Relaxed structures: Fddd RuAl2(001) on P63/mmc MoS2(0001)

4 cells of RuAl2(001) on 9 of MoS2(0001), with [1-10] along [11-20]; the film is strained by +3.6% and +1.3% in the plane and −0.8% along its normal. The learned potential PET-MAD placed the film on the substrate, for up to three pairs of terminations. DFT then relaxed up to 6 Å on each side of the interface, with the rest of the substrate held and the rest of the film rigid, and the same atoms of each slab alone.

The interface (88 Al, 36 Mo, 44 Ru and 72 S atoms), relaxed in r2SCAN+rVV10:
240
Lattice="9.5243 0 0 -4.7622 8.2483 0 0 0 60.48" pbc="T T F"
S 1.586 0.918 7.357
S 4.761 0.918 7.357
S 7.936 0.918 7.357
S -0.001 3.667 7.357
S 3.174 3.667 7.357
S 6.348 3.667 7.357
S -1.589 6.417 7.357
S 1.586 6.417 7.357
S 4.761 6.417 7.357
Mo -0.002 1.833 8.913
Mo 3.173 1.833 8.913
Mo 6.347 1.833 8.913
Mo -1.59 4.583 8.913
Mo 1.585 4.583 8.913
Mo 4.76 4.583 8.913
Mo -3.177 7.332 8.913
Mo -0.002 7.332 8.913
Mo 3.173 7.332 8.913
S 1.585 0.918 10.469
S 4.76 0.918 10.469
S 7.935 0.918 10.469
S -0.002 3.668 10.469
S 3.173 3.668 10.469
S 6.348 3.668 10.469
S -1.589 6.417 10.469
S 1.585 6.417 10.469
S 4.76 6.417 10.469
S 0 1.833 13.518
S 3.175 1.833 13.518
S 6.349 1.833 13.518
S -1.587 4.582 13.518
S 1.587 4.582 13.518
S 4.762 4.582 13.518
S -3.175 7.332 13.518
S 0 7.332 13.518
S 3.175 7.332 13.518
Mo 1.587 0.916 15.074
Mo 4.762 0.916 15.074
Mo 7.937 0.916 15.074
Mo 0 3.666 15.074
Mo 3.175 3.666 15.074
Mo 6.349 3.666 15.074
Mo -1.587 6.415 15.074
Mo 1.587 6.415 15.074
Mo 4.762 6.415 15.074
S 0 1.833 16.63
S 3.175 1.833 16.63
S 6.349 1.833 16.63
S -1.587 4.582 16.63
S 1.587 4.582 16.63
S 4.762 4.582 16.63
S -3.175 7.332 16.63
S 0 7.332 16.63
S 3.175 7.332 16.63
S 1.587 0.916 19.72
S 4.762 0.916 19.72
S 7.937 0.916 19.72
S 0 3.666 19.72
S 3.175 3.666 19.72
S 6.349 3.666 19.72
S -1.587 6.415 19.72
S 1.587 6.415 19.72
S 4.762 6.415 19.72
Mo 0 1.833 21.275
Mo 3.175 1.833 21.275
Mo 6.349 1.833 21.275
Mo -1.587 4.582 21.275
Mo 1.587 4.582 21.275
Mo 4.762 4.582 21.275
Mo -3.175 7.332 21.275
Mo 0 7.332 21.275
Mo 3.175 7.332 21.275
S 1.587 0.916 22.831
S 4.762 0.916 22.831
S 7.937 0.916 22.831
S 0 3.666 22.831
S 3.175 3.666 22.831
S 6.349 3.666 22.831
S -1.587 6.415 22.831
S 1.587 6.415 22.831
S 4.762 6.415 22.831
S -0.013 1.811 25.803
S 3.179 1.819 25.821
S 6.33 1.809 25.814
S -1.601 4.562 25.801
S 1.582 4.564 25.818
S 0.001 7.324 25.818
S 4.742 4.628 25.91
S -3.246 7.28 25.889
S 3.209 7.276 25.912
Mo 1.578 0.889 27.361
Mo 4.757 0.898 27.389
Mo 7.921 0.893 27.372
Mo -0.012 3.646 27.366
Mo 6.332 3.648 27.367
Mo 3.159 3.653 27.391
Mo -1.605 6.404 27.355
Mo 1.575 6.388 27.391
Mo 4.75 6.401 27.566
S -0.004 1.787 28.892
S 3.115 1.831 28.906
S 6.383 1.843 28.919
S -1.621 4.586 28.89
S 1.564 4.555 28.936
S -0.025 7.258 28.906
S 4.761 4.427 29.102
S -3.054 7.386 29.101
S 3.039 7.39 29.105
Al 7.15 2.283 31.331
Al 0.068 1.024 31.367
Al 4.888 0.973 31.359
Al 2.459 2.236 31.352
Ru 4.807 3.804 31.393
Al -2.242 5.011 31.363
Al -0.006 6.501 31.355
Ru -2.466 7.729 31.377
Ru 2.524 7.746 31.391
Ru 0.115 3.707 31.514
Al 2.434 5.041 31.456
Al 4.794 6.435 31.494
Al 3.588 0.266 33.525
Ru 6.021 1.625 33.547
Al -1.111 2.972 33.548
Al 8.383 0.253 33.567
Ru 1.26 1.607 33.574
Al 3.657 2.988 33.555
Al 1.2 4.387 33.61
Al 5.98 4.415 33.565
Ru 3.63 5.747 33.613
Ru -1.146 5.766 33.565
Al -3.465 7.111 33.62
Al 1.287 7.094 33.553
Al 5.976 0.272 35.732
Ru 3.636 1.615 35.727
Ru 8.39 1.632 35.731
Al 1.29 2.966 35.746
Al 6.049 2.974 35.732
Al -1.168 4.4 35.731
Al 3.594 4.384 35.746
Ru 6.013 5.737 35.749
Ru 1.244 5.76 35.741
Al -1.099 7.113 35.73
Al 3.665 7.104 35.749
Al 1.207 0.28 35.753
Al 2.478 0.912 37.907
Al 7.24 0.912 37.907
Al 0.022 2.334 37.906
Al 4.784 2.334 37.906
Ru 2.439 3.686 37.907
Ru 7.201 3.686 37.907
Al 0.097 5.036 37.907
Al 4.859 5.036 37.907
Al -2.359 6.458 37.906
Al 2.403 6.458 37.906
Ru 0.058 7.81 37.907
Ru 4.82 7.81 37.907
Al 0.098 0.911 40.081
Al 4.86 0.911 40.081
Al 2.404 2.333 40.082
Al 7.166 2.333 40.082
Ru 0.061 3.684 40.082
Ru 4.823 3.684 40.082
Al -2.283 5.035 40.081
Al 2.479 5.035 40.081
Al 0.023 6.457 40.082
Al 4.785 6.457 40.082
Ru -2.32 7.809 40.082
Ru 2.442 7.809 40.082
Al 3.594 0.272 42.256
Al 8.356 0.272 42.256
Ru 1.248 1.624 42.257
Ru 6.011 1.624 42.257
Al -1.094 2.974 42.257
Al 3.668 2.974 42.257
Al 1.213 4.396 42.256
Al 5.975 4.396 42.256
Ru -1.133 5.748 42.257
Ru 3.63 5.748 42.257
Al -3.475 7.098 42.257
Al 1.287 7.098 42.257
Al 1.213 0.271 44.432
Al 5.976 0.271 44.432
Ru 3.632 1.622 44.432
Ru 8.395 1.622 44.432
Al 1.289 2.973 44.431
Al 6.051 2.973 44.431
Al -1.168 4.395 44.432
Al 3.594 4.395 44.432
Ru 1.251 5.747 44.432
Ru 6.014 5.747 44.432
Al -1.092 7.097 44.431
Al 3.67 7.097 44.431
Al 2.478 0.912 46.607
Al 7.24 0.912 46.607
Al 0.022 2.334 46.606
Al 4.784 2.334 46.606
Ru 2.439 3.686 46.606
Ru 7.201 3.686 46.606
Al 0.097 5.036 46.607
Al 4.859 5.036 46.607
Al -2.359 6.458 46.606
Al 2.403 6.458 46.606
Ru 0.058 7.81 46.606
Ru 4.82 7.81 46.606
Al 0.1 0.909 48.777
Al 4.862 0.909 48.777
Al 2.407 2.334 48.776
Al 7.169 2.334 48.776
Ru 0.062 3.685 48.754
Ru 4.824 3.685 48.754
Al -2.282 5.033 48.777
Al 2.48 5.033 48.777
Al 0.026 6.458 48.776
Al 4.788 6.458 48.776
Ru -2.319 7.809 48.754
Ru 2.443 7.809 48.754
Ru 1.255 1.623 50.888
Ru 6.017 1.623 50.888
Ru -1.126 5.747 50.888
Ru 3.636 5.747 50.888
Al 3.594 0.262 50.961
Al 8.356 0.262 50.961
Al -1.091 2.986 50.963
Al 3.671 2.986 50.963
Al 1.213 4.386 50.961
Al 5.975 4.386 50.961
Al -3.472 7.111 50.963
Al 1.29 7.111 50.963
Ru 3.64 1.621 53.007
Ru 8.402 1.621 53.007
Ru 1.259 5.745 53.007
Ru 6.021 5.745 53.007
Al 1.255 0.295 53.188
Al 6.017 0.295 53.188
Al 1.259 2.954 53.186
Al 6.021 2.954 53.186
Al -1.126 4.419 53.188
Al 3.636 4.419 53.188
Al -1.123 7.079 53.186
Al 3.64 7.079 53.186

The strained slab of Fddd RuAl2(001) alone (88 Al and 44 Ru atoms), relaxed in r2SCAN+rVV10:
132
Lattice="9.5243 0 0 -4.7622 8.2483 0 0 0 35.84" pbc="T T F"
Al 0.056 0.955 7.005
Al 4.818 0.955 7.005
Al 2.403 2.277 7.005
Al 7.165 2.277 7.005
Al -2.325 5.079 7.005
Al 2.437 5.079 7.005
Al 0.022 6.401 7.005
Al 4.784 6.401 7.005
Ru 0.039 3.678 7.136
Ru 4.801 3.678 7.136
Ru -2.342 7.802 7.136
Ru 2.42 7.802 7.136
Al 3.582 0.269 9.221
Al 8.344 0.269 9.221
Ru 1.229 1.617 9.247
Ru 5.991 1.617 9.247
Al -1.123 2.965 9.221
Al 3.639 2.965 9.221
Al 1.201 4.393 9.221
Al 5.963 4.393 9.221
Ru -1.152 5.741 9.247
Ru 3.61 5.741 9.247
Al -3.504 7.089 9.221
Al 1.258 7.089 9.221
Al 1.19 0.265 11.401
Al 5.953 0.265 11.401
Ru 3.61 1.616 11.406
Ru 8.372 1.616 11.406
Al 1.266 2.968 11.4
Al 6.029 2.968 11.4
Al -1.191 4.389 11.401
Al 3.572 4.389 11.401
Ru 1.229 5.74 11.406
Ru 5.991 5.74 11.406
Al -1.115 7.093 11.4
Al 3.647 7.092 11.4
Al 2.457 0.905 13.571
Al 7.219 0.905 13.571
Al 0.002 2.327 13.57
Al 4.764 2.327 13.57
Ru 2.418 3.679 13.57
Ru 7.18 3.679 13.57
Al 0.076 5.029 13.571
Al 4.838 5.029 13.571
Al -2.38 6.451 13.57
Al 2.382 6.451 13.57
Ru 0.037 7.803 13.57
Ru 4.799 7.803 13.57
Al 0.078 0.904 15.744
Al 4.84 0.904 15.744
Al 2.383 2.326 15.746
Al 7.145 2.326 15.746
Ru 0.04 3.677 15.745
Ru 4.802 3.677 15.745
Al -2.304 5.028 15.744
Al 2.459 5.028 15.744
Al 0.002 6.45 15.746
Al 4.764 6.45 15.746
Ru -2.341 7.802 15.745
Ru 2.421 7.802 15.745
Al 3.573 0.265 17.92
Al 8.335 0.265 17.92
Ru 1.228 1.617 17.92
Ru 5.99 1.617 17.92
Al -1.114 2.967 17.921
Al 3.648 2.967 17.921
Al 1.192 4.389 17.92
Al 5.954 4.389 17.92
Ru -1.153 5.741 17.92
Ru 3.609 5.741 17.92
Al -3.495 7.091 17.921
Al 1.267 7.091 17.921
Al 1.193 0.263 20.096
Al 5.955 0.263 20.096
Ru 3.612 1.615 20.095
Ru 8.374 1.615 20.095
Al 1.268 2.966 20.094
Al 6.03 2.966 20.094
Al -1.188 4.388 20.096
Al 3.574 4.388 20.096
Ru 1.231 5.739 20.095
Ru 5.993 5.739 20.095
Al -1.113 7.09 20.094
Al 3.649 7.09 20.094
Al 2.457 0.905 22.271
Al 7.219 0.905 22.271
Al 0.002 2.327 22.27
Al 4.764 2.327 22.27
Ru 2.418 3.679 22.27
Ru 7.18 3.679 22.27
Al 0.076 5.029 22.271
Al 4.838 5.029 22.271
Al -2.38 6.451 22.27
Al 2.382 6.451 22.27
Ru 0.037 7.803 22.27
Ru 4.799 7.803 22.27
Al 0.079 0.902 24.44
Al 4.841 0.902 24.44
Al 2.386 2.327 24.44
Al 7.148 2.327 24.44
Ru 0.041 3.678 24.418
Ru 4.803 3.678 24.418
Al -2.302 5.026 24.44
Al 2.46 5.026 24.44
Al 0.005 6.451 24.44
Al 4.767 6.451 24.44
Ru -2.34 7.802 24.418
Ru 2.422 7.802 24.418
Al 3.573 0.255 26.625
Al 8.335 0.255 26.625
Ru 1.234 1.616 26.552
Ru 5.996 1.616 26.552
Al -1.112 2.979 26.626
Al 3.65 2.979 26.626
Al 1.192 4.379 26.625
Al 5.954 4.379 26.625
Ru -1.147 5.74 26.552
Ru 3.615 5.74 26.552
Al -3.493 7.104 26.626
Al 1.269 7.104 26.626
Ru 3.619 1.614 28.671
Ru 8.381 1.614 28.671
Ru 1.238 5.738 28.671
Ru 6 5.738 28.671
Al 1.238 2.947 28.85
Al 6 2.947 28.85
Al -1.143 7.072 28.85
Al 3.619 7.072 28.85
Al 1.234 0.288 28.852
Al 5.996 0.288 28.852
Al -1.147 4.412 28.852
Al 3.615 4.412 28.852
